Relaxed structures: Pca21 HfO2(110) on Fm-3m ZrO2(110)

1 cell of HfO2(110) on 2 of ZrO2(110), with [001] along [001]; the film is strained by +0.9% and −0.8% in the plane and +0.2% along its normal. The learned potential PET-MAD placed the film on the substrate, for up to three pairs of terminations. DFT then relaxed up to 6 Å on each side of the interface, with the rest of the substrate held and the rest of the film rigid, and the same atoms of each slab alone.

The strained slab of Pca21 HfO2(110) alone (20 Hf and 40 O atoms), relaxed in r2SCAN+rVV10:
60
Lattice="0 5.0807 0 -7.1852 0 0 0 0 32" pbc="T T F"
O -0.145 2.86 7.044
Hf -5.475 2.421 7.808
O -3.554 1.374 7.923
O -3.555 3.844 7.93
Hf -1.908 2.645 7.972
O -6.217 0.635 8.098
O -1.47 1.29 9.424
Hf -3.257 0.042 9.541
O -5.93 3.206 9.516
O -1.41 3.858 9.563
Hf -6.897 0.044 9.852
O -4.966 0.706 10.397
O -3.52 3.245 10.734
Hf -1.611 2.554 11.317
Hf -5.277 2.561 11.45
O -2.616 0.728 11.624
O -7.098 1.309 11.572
O -6.978 3.845 11.68
O -4.943 1.312 13.086
O -2.115 3.282 13.119
O -4.83 3.848 13.197
Hf -6.63 0.033 13.336
Hf -3.157 0.035 13.464
O -1.237 0.753 13.964
O -6.945 3.3 14.419
Hf -5.013 2.577 14.916
Hf -1.544 2.576 15.047
O -3.351 1.302 15.187
O -6.073 0.753 15.264
O -3.239 3.849 15.297
O -1.204 1.312 16.711
O -5.561 3.282 16.744
O -1.091 3.848 16.821
Hf -2.891 0.033 16.961
Hf -6.604 0.035 17.088
O -4.683 0.753 17.589
O -3.206 3.3 18.043
Hf -1.275 2.577 18.541
Hf -4.991 2.576 18.672
O -6.798 1.302 18.811
O -2.335 0.753 18.889
O -6.686 3.849 18.922
O -4.659 1.308 20.337
O -1.82 3.282 20.383
O -4.532 3.85 20.442
Hf -6.354 0.022 20.558
Hf -2.825 0.01 20.689
O -0.923 0.727 21.266
O -6.669 3.264 21.637
Hf -4.736 2.582 22.156
O -3.036 1.316 22.447
O -5.715 0.674 22.505
Hf -1.194 2.577 22.476
O -2.971 3.828 22.586
O -5.388 3.173 23.926
Hf -2.539 0.105 24.042
O -0.898 1.306 24.09
O -0.895 3.915 24.111
Hf -6.155 4.943 24.204
O -4.3 0.32 24.977

The interface (20 Hf, 84 O and 22 Zr atoms), relaxed in r2SCAN+rVV10:
126
Lattice="0 5.0807 0 -7.1852 0 0 0 0 50.4" pbc="T T F"
O -5.389 1.227 7.014
O -1.796 1.227 7.014
O -5.389 3.863 7.014
O -1.797 3.863 7.014
Zr -7.184 5.079 7.277
Zr -3.592 5.079 7.277
Zr -5.387 2.539 8.668
Zr -1.795 2.539 8.668
O -7.184 3.796 8.85
O -3.591 3.796 8.85
O -7.184 1.272 8.851
O -3.592 1.272 8.851
O -5.388 1.271 10.644
O -1.796 1.271 10.644
O -5.389 3.819 10.644
O -1.796 3.819 10.644
Zr -3.593 0 10.718
Zr 0 0 10.718
O -3.593 1.27 12.433
O 0 1.27 12.433
Zr -5.389 2.54 12.433
Zr -1.796 2.54 12.433
O -3.593 3.811 12.433
O 0 3.811 12.433
Zr -3.593 0 14.229
Zr 0 0 14.229
O -5.389 1.27 14.229
O -1.796 1.27 14.229
O -5.389 3.811 14.229
O -1.796 3.811 14.229
O -3.593 1.27 16.026
O 0 1.27 16.026
Zr -5.389 2.54 16.026
Zr -1.796 2.54 16.026
O -3.593 3.811 16.026
O 0 3.811 16.026
Zr -3.593 0 17.822
Zr 0 0 17.822
O -5.389 1.27 17.822
O -1.796 1.27 17.822
O -5.389 3.811 17.822
O -1.796 3.811 17.822
O -3.593 1.27 19.618
O 0 1.27 19.618
Zr -5.389 2.54 19.618
Zr -1.796 2.54 19.618
O -3.593 3.811 19.618
O 0 3.811 19.618
O -5.438 1.231 21.317
Zr -7.16 0.003 21.399
O -1.871 3.728 21.385
Zr -3.563 5.07 21.416
O -1.742 1.198 21.492
O -5.293 3.774 21.496
O -3.778 1.287 23.135
O -0.062 3.818 23.097
Zr -5.381 2.564 23.228
O -7.008 1.269 23.275
Zr -1.758 2.493 23.253
O -3.453 3.8 23.4
O -1.871 0.82 24.545
Zr -0.006 5.053 24.939
Zr -3.677 0.045 25.011
O -5.476 3.744 25.045
O -5.357 1.236 25.234
O -1.3 3.34 25.211
O -0.513 0.828 26.749
O -3.457 3.846 26.679
O -3.276 1.311 26.846
Hf -5.11 2.548 26.896
Hf -1.634 2.58 27.059
O -6.88 3.385 27.443
O -5.406 0.776 28.038
Hf -3.494 0.031 28.531
Hf -0.007 0.048 28.651
O -1.812 3.841 28.768
O -1.694 1.304 28.92
O -4.56 3.287 28.856
O -6.86 3.84 30.301
O -4.025 0.744 30.351
O -6.733 1.301 30.43
Hf -1.365 2.573 30.567
Hf -5.076 2.58 30.684
O -3.148 3.297 31.183
O -1.668 0.753 31.651
Hf -6.923 0.036 32.146
Hf -3.454 0.035 32.277
O -5.261 3.842 32.417
O -5.149 1.307 32.527
O -0.798 3.292 32.494
O -3.115 3.852 33.941
O -0.286 0.741 33.973
O -3.001 1.307 34.051
Hf -4.801 2.573 34.191
Hf -1.329 2.574 34.318
O -6.593 3.292 34.819
O -5.117 0.758 35.273
Hf -3.185 0.036 35.771
Hf -6.901 0.035 35.902
O -1.522 3.842 36.041
O -4.245 3.292 36.119
O -1.411 1.307 36.152
O -3.733 0.741 37.598
O -6.561 3.852 37.565
O -6.448 1.307 37.676
Hf -1.063 2.573 37.816
Hf -4.776 2.574 37.943
O -2.855 3.292 38.443
O -1.374 0.758 38.905
Hf -6.612 0.011 39.348
Hf -3.19 0.052 39.496
O -4.959 3.842 39.663
O -4.87 1.303 39.804
O -0.515 3.291 39.757
O -7.12 0.799 41.184
O -2.799 3.884 41.175
O -2.756 1.316 41.284
Hf -4.502 2.601 41.608
Hf -1.08 2.585 41.635
O -6.33 3.345 42.026
Hf -6.731 0.063 42.941
O -4.839 0.922 42.879
Hf -2.858 5.059 42.903
O -1.204 3.888 43.215
O -3.987 3.501 43.346
O -1.126 1.256 43.386

The strained slab of Pca21 HfO2(110) alone (20 Hf and 40 O atoms), relaxed in r2SCAN+rVV10:
60
Lattice="0 5.0807 0 -7.1852 0 0 0 0 30.24" pbc="T T F"
O -0.536 0.952 6.825
O -3.42 3.785 6.785
O -3.32 1.335 6.967
Hf -4.992 2.584 7.226
Hf -1.671 2.505 7.267
O -6.873 3.452 7.319
O -5.383 0.795 8.146
Hf -3.45 0.031 8.537
Hf -0.023 0.053 8.57
O -1.779 3.846 8.889
O -1.721 1.33 8.998
O -4.592 3.321 8.984
O -4.011 0.738 10.414
O -6.842 3.839 10.363
O -6.75 1.298 10.508
Hf -1.341 2.587 10.673
Hf -5.097 2.548 10.816
O -3.153 3.283 11.271
O -1.667 0.749 11.743
Hf -6.925 0.03 12.22
Hf -3.456 0.029 12.351
O -5.262 3.836 12.49
O -5.15 1.301 12.601
O -0.799 3.286 12.568
O -0.288 0.735 14.047
O -3.116 3.845 14.014
O -3.002 1.301 14.125
Hf -4.803 2.567 14.265
Hf -1.33 2.568 14.392
O -6.595 3.286 14.892
O -5.118 0.752 15.347
Hf -3.186 0.03 15.844
Hf -6.903 0.029 15.976
O -1.524 3.836 16.115
O -1.412 1.301 16.226
O -4.246 3.286 16.192
O -6.563 3.845 17.639
O -3.735 0.735 17.672
O -6.449 1.301 17.75
Hf -1.064 2.567 17.889
Hf -4.777 2.568 18.017
O -2.856 3.286 18.517
O -1.375 0.752 18.979
Hf -6.613 0.005 19.421
Hf -3.191 0.046 19.57
O -4.96 3.836 19.737
O -0.516 3.285 19.831
O -4.871 1.297 19.878
O -2.8 3.878 21.249
O -7.121 0.793 21.258
O -2.757 1.31 21.358
Hf -4.503 2.595 21.681
Hf -1.081 2.579 21.709
O -6.331 3.339 22.1
Hf -6.732 0.057 23.015
O -4.841 0.916 22.953
Hf -2.859 5.053 22.976
O -1.205 3.882 23.289
O -3.988 3.494 23.42
O -1.127 1.25 23.46
